Relaxed structures from a DFT study of these cases:
- the reaction Mg* + H(Me2amd)(g) → Mg(Me2amd)* + H* (on O) (Me2amd = N,N'-dimethylacetamidinate) at a top Mg atom (originally bonded to 5 O) on bare MgO(100)
- a top Mg atom (originally bonded to 5 O) carrying 1 Me2amd (the surface has 1 H on its O atoms; Me2amd = N,N'-dimethylacetamidinate) on bare MgO(100)

They can include metastable forms and reference structures, such as a clean host or a free molecule. Learned potentials proposed many of the starting structures, and made any amorphous part.

A slab (C4H10Mg48N2O48), relaxed in r2SCAN+rVV10 with the first 32 atoms held:
112
Lattice="11.8655 0 0 0 11.8655 0 0 0 25" pbc="T T F"
O 1.464 1.476 6
O 4.431 1.476 6
O 7.397 1.476 6
O 10.364 1.476 6
Mg 2.948 2.96 6.04
Mg 5.915 2.96 6.04
Mg 8.881 2.96 6.04
Mg 11.847 2.96 6.04
O 1.464 4.442 6
O 4.431 4.442 6
O 7.397 4.442 6
O 10.364 4.442 6
Mg 2.948 5.926 6.04
Mg 5.915 5.926 6.04
Mg 8.881 5.926 6.04
Mg 11.847 5.926 6.04
O 1.464 7.408 6
O 4.431 7.408 6
O 7.397 7.408 6
O 10.364 7.408 6
Mg 2.948 8.892 6.04
Mg 5.915 8.892 6.04
Mg 8.881 8.892 6.04
Mg 11.847 8.892 6.04
O 1.464 10.375 6
O 4.431 10.375 6
O 7.397 10.375 6
O 10.364 10.375 6
Mg 2.948 11.859 6.04
Mg 5.915 11.859 6.04
Mg 8.881 11.859 6.04
Mg 11.847 11.859 6.04
Mg 1.456 1.468 8.106
Mg 4.443 1.485 8.133
Mg 7.398 1.48 8.123
Mg 10.361 1.473 8.115
O 2.951 2.97 8.128
O 8.888 2.951 8.111
O 11.851 2.958 8.117
Mg 1.462 4.446 8.12
Mg 4.453 4.442 8.101
Mg 7.385 4.446 8.142
Mg 10.359 4.443 8.112
O 2.955 5.913 8.14
O 8.887 5.93 8.112
O 11.851 5.927 8.118
Mg 1.46 7.416 8.113
Mg 4.443 7.4 8.139
Mg 7.392 7.4 8.129
Mg 10.359 7.41 8.116
O 2.944 8.893 8.117
O 5.913 8.895 8.116
O 8.884 8.896 8.115
O 11.846 8.893 8.118
Mg 1.463 10.374 8.116
Mg 4.431 10.375 8.112
Mg 7.401 10.374 8.115
Mg 10.362 10.374 8.114
O 2.944 11.86 8.115
O 5.916 11.859 8.118
O 8.883 11.856 8.116
O 11.846 11.856 8.116
O 5.904 2.965 8.152
O 5.899 5.917 8.15
O 7.424 1.444 10.242
O 1.449 1.464 10.233
O 4.415 1.479 10.225
O 10.369 1.475 10.236
Mg 2.875 2.898 10.174
Mg 8.897 2.963 10.189
Mg 11.831 2.961 10.195
O 1.457 4.442 10.244
O 7.435 4.432 10.186
O 10.372 4.442 10.233
Mg 8.881 5.922 10.192
Mg 11.83 5.926 10.196
Mg 2.892 5.996 10.206
O 1.448 7.421 10.239
O 4.412 7.432 10.231
O 7.423 7.44 10.223
O 10.367 7.408 10.237
Mg 2.95 8.907 10.195
Mg 5.915 8.902 10.188
Mg 8.881 8.893 10.195
Mg 11.841 8.894 10.198
O 1.464 10.377 10.237
O 4.431 10.384 10.235
O 7.396 10.377 10.236
O 10.365 10.375 10.239
Mg 2.948 11.848 10.189
Mg 5.918 11.847 10.19
Mg 8.884 11.853 10.197
Mg 11.842 11.854 10.196
O 4.314 4.464 10.322
Mg 6.027 2.902 10.354
Mg 5.986 5.989 10.4
H 4.59 4.19 11.254
N 5.545 3.444 12.461
N 5.928 5.714 12.519
H 4.847 1.496 12.569
H 5.938 7.782 12.687
C 5.884 4.553 13.145
C 5.326 2.224 13.227
C 6.183 6.91 13.298
H 6.259 1.771 13.591
H 7.236 7.021 13.596
H 4.668 2.365 14.093
H 5.571 6.978 14.205
C 6.18 4.464 14.625
H 6.587 3.492 14.891
H 6.886 5.232 14.932
H 5.267 4.606 15.212

A slab (C4H10Mg48N2O48), relaxed in r2SCAN+rVV10 with the first 32 atoms held:
112
Lattice="11.8655 0 0 0 11.8655 0 0 0 25" pbc="T T F"
O 1.464 1.476 6
O 4.431 1.476 6
O 7.397 1.476 6
O 10.364 1.476 6
Mg 2.948 2.96 6.04
Mg 5.915 2.96 6.04
Mg 8.881 2.96 6.04
Mg 11.847 2.96 6.04
O 1.464 4.442 6
O 4.431 4.442 6
O 7.397 4.442 6
O 10.364 4.442 6
Mg 2.948 5.926 6.04
Mg 5.915 5.926 6.04
Mg 8.881 5.926 6.04
Mg 11.847 5.926 6.04
O 1.464 7.408 6
O 4.431 7.408 6
O 7.397 7.408 6
O 10.364 7.408 6
Mg 2.948 8.892 6.04
Mg 5.915 8.892 6.04
Mg 8.881 8.892 6.04
Mg 11.847 8.892 6.04
O 1.464 10.375 6
O 4.431 10.375 6
O 7.397 10.375 6
O 10.364 10.375 6
Mg 2.948 11.859 6.04
Mg 5.915 11.859 6.04
Mg 8.881 11.859 6.04
Mg 11.847 11.859 6.04
O 2.951 0.004 8.128
Mg 1.461 1.48 8.12
Mg 4.453 1.476 8.102
Mg 7.385 1.479 8.142
Mg 10.358 1.477 8.112
O 2.954 2.947 8.14
O 8.887 2.963 8.112
O 11.851 2.961 8.118
Mg 1.46 4.45 8.113
Mg 4.443 4.434 8.139
Mg 7.392 4.434 8.128
Mg 10.359 4.444 8.116
O 2.944 5.926 8.117
O 5.913 5.929 8.116
O 8.884 5.929 8.114
O 11.846 5.927 8.117
Mg 1.463 7.408 8.116
Mg 4.431 7.409 8.112
Mg 7.401 7.407 8.115
Mg 10.362 7.408 8.115
O 2.945 8.894 8.115
O 5.916 8.893 8.118
O 8.883 8.89 8.116
O 11.846 8.89 8.116
Mg 1.457 10.367 8.106
Mg 4.443 10.384 8.133
Mg 7.398 10.38 8.124
Mg 10.361 10.373 8.115
O 8.888 11.85 8.112
O 11.851 11.857 8.117
O 5.899 2.95 8.151
O 5.904 11.864 8.152
O 1.456 1.475 10.244
O 7.434 1.465 10.187
O 10.372 1.476 10.233
Mg 2.892 3.029 10.206
Mg 8.881 2.955 10.192
Mg 11.83 2.959 10.196
O 10.367 4.442 10.237
O 1.448 4.455 10.239
O 4.412 4.466 10.231
O 7.423 4.473 10.222
Mg 2.95 5.941 10.195
Mg 5.916 5.936 10.187
Mg 8.881 5.926 10.195
Mg 11.841 5.928 10.197
O 1.464 7.411 10.237
O 4.431 7.417 10.235
O 7.397 7.409 10.235
O 10.365 7.408 10.239
Mg 2.948 8.882 10.189
Mg 5.918 8.881 10.19
Mg 8.885 8.886 10.198
Mg 11.842 8.888 10.196
O 7.424 10.344 10.242
O 1.449 10.363 10.233
O 4.416 10.378 10.225
O 10.369 10.374 10.236
Mg 2.875 11.798 10.173
Mg 8.897 11.862 10.189
Mg 11.831 11.859 10.194
O 4.314 1.497 10.321
Mg 5.986 3.023 10.399
Mg 6.026 11.8 10.355
H 4.591 1.222 11.254
N 5.539 0.48 12.462
N 5.928 2.749 12.518
H 4.825 10.404 12.573
H 5.936 4.817 12.687
C 5.881 1.589 13.144
C 5.309 11.129 13.23
C 6.188 3.944 13.295
H 7.243 4.056 13.582
H 6.237 10.669 13.598
H 4.652 11.277 14.096
H 5.585 4.012 14.208
C 6.181 1.498 14.623
H 6.588 0.525 14.888
H 6.889 2.265 14.928
H 5.271 1.641 15.213

A slab (C4H10Mg48N2O48), relaxed in r2SCAN+rVV10 with the first 32 atoms held:
112
Lattice="11.8655 0 0 0 11.8655 0 0 0 25" pbc="T T F"
O 1.464 1.476 6
O 4.431 1.476 6
O 7.397 1.476 6
O 10.364 1.476 6
Mg 2.948 2.96 6.04
Mg 5.915 2.96 6.04
Mg 8.881 2.96 6.04
Mg 11.847 2.96 6.04
O 1.464 4.442 6
O 4.431 4.442 6
O 7.397 4.442 6
O 10.364 4.442 6
Mg 2.948 5.926 6.04
Mg 5.915 5.926 6.04
Mg 8.881 5.926 6.04
Mg 11.847 5.926 6.04
O 1.464 7.408 6
O 4.431 7.408 6
O 7.397 7.408 6
O 10.364 7.408 6
Mg 2.948 8.892 6.04
Mg 5.915 8.892 6.04
Mg 8.881 8.892 6.04
Mg 11.847 8.892 6.04
O 1.464 10.375 6
O 4.431 10.375 6
O 7.397 10.375 6
O 10.364 10.375 6
Mg 2.948 11.859 6.04
Mg 5.915 11.859 6.04
Mg 8.881 11.859 6.04
Mg 11.847 11.859 6.04
Mg 7.383 1.498 8.044
O 5.94 0.009 8.147
Mg 1.47 1.478 8.113
Mg 4.437 1.495 8.142
Mg 10.369 1.477 8.123
O 5.93 2.934 8.149
O 8.876 2.927 8.13
O 2.94 2.951 8.112
O 11.842 2.956 8.118
Mg 1.472 4.448 8.117
Mg 4.444 4.458 8.133
Mg 7.37 4.452 8.143
Mg 10.371 4.456 8.108
O 2.936 5.934 8.109
O 5.914 5.927 8.114
O 8.891 5.928 8.112
O 11.848 5.928 8.113
Mg 1.47 7.407 8.115
Mg 4.445 7.385 8.14
Mg 7.38 7.385 8.135
Mg 10.362 7.406 8.118
O 2.946 8.893 8.118
O 5.915 8.902 8.123
O 8.883 8.902 8.122
O 11.847 8.894 8.118
Mg 1.468 10.37 8.119
Mg 4.421 10.361 8.114
Mg 7.398 10.365 8.127
Mg 10.372 10.363 8.116
O 2.951 11.854 8.119
O 11.84 11.857 8.122
O 8.858 0.015 8.155
O 1.462 1.475 10.237
O 4.437 1.451 10.235
Mg 0.001 2.968 10.196
Mg 2.939 2.97 10.194
Mg 8.954 3.043 10.176
O 1.452 4.443 10.234
O 7.457 4.408 10.167
O 4.358 4.458 10.17
O 10.391 4.454 10.23
Mg 2.953 5.929 10.199
Mg 8.866 5.93 10.197
Mg 11.853 5.93 10.195
O 1.46 7.411 10.236
O 4.42 7.424 10.247
O 7.411 7.423 10.237
O 10.367 7.408 10.237
Mg 2.947 8.88 10.202
Mg 5.911 8.859 10.198
Mg 8.879 8.866 10.201
Mg 11.854 8.881 10.199
O 1.464 10.376 10.24
O 4.42 10.361 10.239
O 10.378 10.363 10.245
Mg 5.844 11.787 10.196
Mg 8.95 11.786 10.213
Mg 0.001 11.857 10.199
Mg 2.938 11.858 10.196
O 10.352 1.476 10.252
O 7.398 10.39 10.252
Mg 5.808 3.098 10.399
O 7.447 1.417 10.515
Mg 5.917 5.898 10.458
H 7.303 1.697 11.436
N 5.985 3.143 12.521
H 5.408 1.149 12.626
N 6.032 5.471 12.564
H 5.911 7.539 12.716
C 6.056 4.306 13.193
C 5.741 1.942 13.304
C 6.082 6.678 13.368
H 6.623 1.565 13.847
H 7.055 6.844 13.855
H 4.939 2.049 14.045
H 5.314 6.719 14.151
C 6.142 4.274 14.708
H 6.604 3.357 15.068
H 6.713 5.117 15.09
H 5.144 4.333 15.152
